Relaxed surfaces of PtRh4Pd2 (R-3m)

Miller indices refer to the conventional cell with roughly a = 2.7 Å, c = 46.4 Å. A slab's termination, or an adsorbate's site, needn't be the most stable one. Unless it was free, the lattice is the bulk crystal's, which may come from another functional.

A (0001) slab (2 Pd, 1 Pt and 4 Rh atoms), relaxed in RPBE:
7
Lattice="2.7649 0 0 -1.3824 2.3945 0 0 0 27.7857" pbc="T T F"
Pd 0 0 7.172
Rh 0 1.596 9.458
Rh 1.382 0.798 11.592
Pt 0 0 13.893
Rh 0 1.596 16.194
Rh 1.382 0.798 18.327
Pd 0 0 20.614

A (0001) slab with H added as an adsorbate (1 H, 8 Pd, 4 Pt and 16 Rh atoms), relaxed in RPBE with the first 20 atoms held:
29
Lattice="5.5298 0 0 -2.7649 4.7889 0 0 0 27.7857" pbc="T T F"
Pd 0 0 5.922
Pd 2.765 0 5.922
Pd -1.382 2.394 5.922
Pd 1.382 2.394 5.922
Rh 0 1.596 8.208
Rh 2.765 1.596 8.208
Rh -1.382 3.991 8.208
Rh 1.382 3.991 8.208
Rh 1.382 0.798 10.342
Rh 4.147 0.798 10.342
Rh 0 3.193 10.342
Rh 2.765 3.193 10.342
Pt 0 0 12.643
Pt 2.765 0 12.643
Pt -1.382 2.394 12.643
Pt 1.382 2.394 12.643
Rh 0 1.596 14.944
Rh 2.765 1.596 14.944
Rh -1.382 3.991 14.944
Rh 1.382 3.991 14.944
Rh 1.382 0.798 17.085
Rh 4.147 0.799 17.081
Rh -0.001 3.192 17.081
Rh 2.766 3.192 17.081
Pd 0.013 0.008 19.395
Pd 2.752 0.008 19.395
Pd -1.382 2.394 19.366
Pd 1.382 2.379 19.395
H 1.382 3.991 20.245

A (0001) slab with H added as an adsorbate (1 H, 8 Pd, 4 Pt and 16 Rh atoms), relaxed in RPBE with the first 20 atoms held:
29
Lattice="5.5298 0 0 -2.7649 4.7889 0 0 0 27.7857" pbc="T T F"
Pd 0 0 5.922
Pd 2.765 0 5.922
Pd -1.382 2.394 5.922
Pd 1.382 2.394 5.922
Rh 0 1.596 8.208
Rh 2.765 1.596 8.208
Rh -1.382 3.991 8.208
Rh 1.382 3.991 8.208
Rh 1.382 0.798 10.342
Rh 4.147 0.798 10.342
Rh 0 3.193 10.342
Rh 2.765 3.193 10.342
Pt 0 0 12.643
Pt 2.765 0 12.643
Pt -1.382 2.394 12.643
Pt 1.382 2.394 12.643
Rh 0 1.596 14.944
Rh 2.765 1.596 14.944
Rh -1.382 3.991 14.944
Rh 1.382 3.991 14.944
Rh 1.382 0.798 17.084
Rh 4.147 0.796 17.079
Rh 0.002 3.194 17.079
Rh 2.763 3.194 17.079
Pd -1.382 2.394 19.341
Pd 1.382 2.409 19.402
Pd 0.013 4.782 19.402
Pd 2.752 4.782 19.402
H 1.382 0.798 20.247

A (0001) slab with H added as an adsorbate (1 H, 8 Pd, 4 Pt and 16 Rh atoms), relaxed in RPBE with the first 20 atoms held:
29
Lattice="5.5298 0 0 -2.7649 4.7889 0 0 0 27.7857" pbc="T T F"
Pd 0 0 5.922
Pd 2.765 0 5.922
Pd -1.382 2.394 5.922
Pd 1.382 2.394 5.922
Rh 0 1.596 8.208
Rh 2.765 1.596 8.208
Rh -1.382 3.991 8.208
Rh 1.382 3.991 8.208
Rh 1.382 0.798 10.342
Rh 4.147 0.798 10.342
Rh 0 3.193 10.342
Rh 2.765 3.193 10.342
Pt 0 0 12.643
Pt 2.765 0 12.643
Pt -1.382 2.394 12.643
Pt 1.382 2.394 12.643
Rh 0 1.596 14.944
Rh 2.765 1.596 14.944
Rh -1.382 3.991 14.944
Rh 1.382 3.991 14.944
Rh 1.378 0.796 17.093
Rh 4.151 0.796 17.093
Rh 0 3.193 17.08
Rh 2.765 3.197 17.093
Pd 0 0 19.423
Pd 2.765 0.001 19.373
Pd 1.384 2.394 19.373
Pd 4.146 2.394 19.373
H 0 0 20.981
